Relaxed surfaces of CaH12B2O10 (P2/c)

Miller indices refer to the conventional cell with roughly a = 8.0 Å, b = 6.6 Å, c = 8.0 Å, beta = 104.2°. A slab's termination, or an adsorbate's site, needn't be the most stable one. Unless it was free, the lattice is the bulk crystal's, which may come from another functional.

A (100) slab (8 B, 4 Ca, 48 H and 40 O atoms), relaxed in r2SCAN+rVV10:
100
Lattice="6.5218 0 0 0 7.8763 0 0 0 28.9674" pbc="T T F"
O 1.296 2.492 7.485
O 5.226 6.43 7.485
H 0.596 1.906 7.835
H 2.122 2.107 7.827
H 5.926 5.844 7.835
H 4.4 6.045 7.827
H 5.079 3.273 7.973
H 1.443 7.211 7.973
H 5.462 0.122 8.135
H 1.06 4.06 8.135
O 5.773 0.911 8.644
O 0.749 4.849 8.644
O 4.891 3.155 8.91
O 1.63 7.093 8.91
H 3.147 0.397 9.029
O 3.38 1.338 8.983
H 3.375 4.335 9.029
O 3.141 5.276 8.983
B 4.748 1.722 9.281
B 1.774 5.66 9.281
H 2.214 2.009 10.034
H 4.308 5.947 10.034
O 1.467 2.251 10.627
O 5.055 6.189 10.627
O 5.07 1.7 10.74
Ca 6.309 3.927 10.687
O 1.452 5.638 10.74
Ca 0.213 7.865 10.687
H 4.304 1.912 11.32
H 2.217 5.85 11.32
B 1.786 2.158 12.081
B 4.736 6.097 12.081
H 3.396 3.504 12.322
H 3.126 7.442 12.322
O 1.649 0.739 12.417
O 3.148 2.565 12.409
O 4.873 4.677 12.417
O 3.373 6.504 12.409
O 0.746 2.963 12.741
O 5.776 6.902 12.741
H 1.068 3.732 13.254
H 5.454 7.67 13.254
H 1.507 0.61 13.384
H 5.015 4.548 13.384
H 4.39 1.877 13.468
H 5.942 2.027 13.541
H 2.132 5.815 13.468
H 0.58 5.965 13.541
O 5.191 1.488 13.882
O 1.33 5.426 13.882
O 1.33 0.542 15.085
O 5.191 4.48 15.085
H 0.58 0.003 15.426
H 5.942 3.941 15.426
H 2.132 0.153 15.5
H 4.39 4.091 15.5
H 5.015 1.421 15.583
H 1.507 5.359 15.583
H 1.068 2.237 15.713
H 5.454 6.175 15.713
O 0.746 3.005 16.227
O 5.776 6.943 16.227
O 4.873 1.292 16.55
H 3.396 2.465 16.645
O 3.148 3.403 16.558
O 1.649 5.23 16.55
H 3.126 6.403 16.645
O 3.373 7.341 16.558
B 1.786 3.81 16.887
B 4.736 7.748 16.887
H 2.217 0.118 17.648
H 4.304 4.057 17.648
O 1.452 0.33 18.228
O 5.07 4.269 18.228
Ca 6.309 2.041 18.28
O 1.467 3.718 18.34
Ca 0.213 5.98 18.28
O 5.055 7.656 18.34
H 4.308 0.022 18.933
H 2.214 3.96 18.933
B 1.774 0.308 19.687
B 4.748 4.246 19.687
H 3.375 1.634 19.938
H 3.147 5.572 19.938
O 3.141 0.692 19.984
O 3.38 4.631 19.984
O 4.891 2.814 20.058
O 1.63 6.752 20.058
O 0.749 1.119 20.323
O 5.773 5.058 20.323
H 1.06 1.909 20.832
H 5.462 5.847 20.832
H 5.079 2.696 20.994
H 1.443 6.634 20.994
H 5.926 0.124 21.133
H 2.122 3.862 21.14
H 0.596 4.062 21.133
H 4.4 7.8 21.14
O 1.296 3.477 21.483
O 5.226 7.415 21.483
